Relaxed structures from a DFT study of these cases:
- Ru vacancy in Ru (P63/mmc)
- interstitial Ru in Ru (P63/mmc)

They can include metastable forms and reference structures, such as a clean host or a free molecule. Learned potentials proposed many of the starting structures, and made any amorphous part.

A periodic cell (Ru97), relaxed in r2SCAN:
97
Lattice="5.4085 -9.3677 0 -10.8169 0 0 0 0 -12.7859" pbc="T T T"
Ru -2.698 -7.88 -11.801
Ru -5.409 -7.841 -11.759
Ru -6.789 -5.441 -11.782
Ru -1.249 -5.396 -11.839
Ru 0.017 -7.809 -11.738
Ru 2.699 -7.811 -11.725
Ru -4.058 -5.471 -11.743
Ru 1.367 -5.459 -11.748
Ru -8.113 -3.114 -11.723
Ru -5.405 -3.13 -11.729
Ru -2.692 -3.125 -11.73
Ru 0.014 -3.108 -11.727
Ru -9.46 -0.768 -11.727
Ru -6.755 -0.785 -11.734
Ru -4.045 -0.775 -11.717
Ru -1.345 -0.79 -11.718
Ru -2.378 -6.324 -9.937
Ru -5.62 -6.308 -9.755
Ru -4.055 -8.588 -9.592
Ru -1.34 -8.616 -9.611
Ru 1.354 -8.594 -9.591
Ru 4.038 -8.615 -9.608
Ru 0.059 -6.233 -9.599
Ru 2.678 -6.235 -9.611
Ru -6.772 -3.919 -9.613
Ru -4.051 -3.873 -9.641
Ru -1.347 -3.904 -9.593
Ru 1.348 -3.909 -9.59
Ru -5.404 -1.555 -9.64
Ru -2.709 -1.584 -9.594
Ru 0.009 -1.556 -9.584
Ru -8.119 -1.544 -9.593
Ru -3.834 -6.103 -8.275
Ru -5.492 -2.985 -7.566
Ru -0.02 -7.812 -7.453
Ru 2.709 -7.803 -7.461
Ru -6.855 -5.497 -7.48
Ru -1.337 -5.459 -7.451
Ru 1.33 -5.473 -7.451
Ru -8.126 -3.12 -7.472
Ru -2.693 -3.11 -7.469
Ru -0.021 -3.133 -7.461
Ru -6.745 -0.77 -7.46
Ru -4.073 -0.793 -7.468
Ru -1.371 -0.794 -7.47
Ru -5.485 -7.87 -7.441
Ru -2.628 -7.946 -7.355
Ru -9.47 -0.791 -7.449
Ru -4.499 -4.952 -6.648
Ru -4.077 -8.588 -5.308
Ru -1.346 -8.584 -5.281
Ru 1.346 -8.58 -5.33
Ru 4.051 -8.613 -5.31
Ru -2.677 -6.254 -5.28
Ru -0.024 -6.236 -5.327
Ru 2.67 -6.245 -5.313
Ru -6.762 -3.899 -5.329
Ru -1.352 -3.896 -5.328
Ru 1.36 -3.896 -5.337
Ru -8.102 -1.573 -5.328
Ru -0.008 -1.56 -5.331
Ru -5.429 -1.534 -5.31
Ru -2.665 -1.514 -5.322
Ru -5.569 -6.394 -5.167
Ru -3.962 -3.58 -4.985
Ru -2.71 -7.798 -3.192
Ru 0.009 -7.798 -3.204
Ru 2.697 -7.806 -3.196
Ru -4.064 -5.46 -3.178
Ru -1.349 -5.45 -3.192
Ru 1.346 -5.452 -3.203
Ru -6.792 -5.446 -3.162
Ru -8.101 -3.122 -3.195
Ru 0.018 -3.115 -3.194
Ru -9.458 -0.784 -3.198
Ru -6.763 -0.772 -3.187
Ru -4.051 -0.763 -3.183
Ru -1.341 -0.769 -3.173
Ru -5.404 -7.841 -3.14
Ru -5.47 -3.078 -3.121
Ru -2.595 -3.066 -3.083
Ru -4.049 -8.595 -1.081
Ru -1.335 -8.588 -1.083
Ru 1.357 -8.583 -1.068
Ru 4.047 -8.591 -1.063
Ru -5.412 -6.246 -1.068
Ru -2.695 -6.242 -1.073
Ru 0.025 -6.249 -1.089
Ru 2.695 -6.249 -1.072
Ru -6.765 -3.891 -1.054
Ru -4.05 -3.895 -1.062
Ru -1.317 -3.881 -1.068
Ru 1.364 -3.891 -1.072
Ru -8.11 -1.559 -1.068
Ru 0.015 -1.554 -1.063
Ru -5.402 -1.544 -1.053
Ru -2.696 -1.535 -1.046

A periodic cell (Ru97), relaxed in r2SCAN:
97
Lattice="5.4085 -9.3677 0 -10.8169 0 0 0 0 -12.7859" pbc="T T T"
Ru -5.429 -7.816 -11.736
Ru -2.705 -7.807 -11.716
Ru 0.019 -7.816 -11.736
Ru 2.704 -7.809 -11.729
Ru -6.782 -5.452 -11.726
Ru -4.059 -5.462 -11.716
Ru -1.351 -5.462 -11.715
Ru 1.372 -5.452 -11.726
Ru -8.113 -3.121 -11.723
Ru -5.429 -3.109 -11.726
Ru -2.705 -3.098 -11.736
Ru 0.019 -3.108 -11.726
Ru -9.466 -0.802 -11.726
Ru -6.761 -0.802 -11.726
Ru -4.053 -0.776 -11.728
Ru -1.357 -0.776 -11.728
Ru -4.118 -8.615 -9.671
Ru -1.292 -8.615 -9.671
Ru -5.466 -6.282 -9.672
Ru 0.057 -6.282 -9.673
Ru -4.053 -3.833 -9.672
Ru -1.357 -3.832 -9.672
Ru 1.35 -8.585 -9.599
Ru 4.057 -8.585 -9.599
Ru 2.704 -6.251 -9.614
Ru -2.705 -6.243 -9.573
Ru -6.77 -3.896 -9.588
Ru 1.361 -3.896 -9.588
Ru -8.113 -1.57 -9.588
Ru -5.403 -1.556 -9.614
Ru -2.705 -1.561 -9.599
Ru -0.007 -1.556 -9.614
Ru -2.706 -8.219 -7.69
Ru -4.419 -5.255 -7.692
Ru -0.989 -5.254 -7.694
Ru -5.396 -7.797 -7.456
Ru -0.014 -7.797 -7.456
Ru 2.703 -7.796 -7.455
Ru -8.113 -3.121 -7.453
Ru -2.705 -3.136 -7.456
Ru -4.064 -0.783 -7.455
Ru -1.346 -0.783 -7.455
Ru -6.832 -5.497 -7.448
Ru 1.423 -5.497 -7.448
Ru -5.415 -3.043 -7.449
Ru 0.005 -3.042 -7.448
Ru -9.529 -0.822 -7.449
Ru -6.698 -0.822 -7.449
Ru -2.703 -6.239 -6.694
Ru -4.047 -8.594 -5.319
Ru -1.363 -8.594 -5.319
Ru 1.345 -8.582 -5.322
Ru 4.062 -8.582 -5.322
Ru -5.412 -6.23 -5.319
Ru 0.002 -6.23 -5.319
Ru 2.704 -6.243 -5.307
Ru -6.757 -3.904 -5.325
Ru -4.07 -3.906 -5.319
Ru -1.34 -3.906 -5.318
Ru 1.347 -3.904 -5.325
Ru -8.113 -1.555 -5.326
Ru -5.41 -1.56 -5.308
Ru -2.705 -1.567 -5.322
Ru 0 -1.56 -5.308
Ru -2.705 -6.245 -4.545
Ru -5.405 -7.802 -3.189
Ru -0.005 -7.802 -3.189
Ru 2.703 -7.806 -3.204
Ru -6.775 -5.469 -3.188
Ru 1.366 -5.469 -3.188
Ru -8.113 -3.121 -3.214
Ru -5.411 -3.105 -3.188
Ru -2.705 -3.125 -3.189
Ru 0.001 -3.105 -3.188
Ru -9.478 -0.788 -3.188
Ru -6.748 -0.788 -3.188
Ru -4.056 -0.778 -3.203
Ru -1.354 -0.778 -3.203
Ru -2.705 -8.015 -3.017
Ru -4.238 -5.358 -3.018
Ru -1.172 -5.358 -3.017
Ru 1.354 -8.587 -1.063
Ru 4.053 -8.587 -1.063
Ru -2.705 -6.243 -1.056
Ru 2.704 -6.246 -1.065
Ru -6.77 -3.896 -1.073
Ru 1.361 -3.896 -1.073
Ru -8.113 -1.57 -1.073
Ru -5.407 -1.558 -1.065
Ru -2.705 -1.557 -1.063
Ru -0.003 -1.558 -1.065
Ru -4.092 -8.607 -1.018
Ru -1.317 -8.607 -1.017
Ru -5.445 -6.263 -1.018
Ru 0.035 -6.263 -1.018
Ru -4.058 -3.86 -1.017
Ru -1.352 -3.86 -1.017
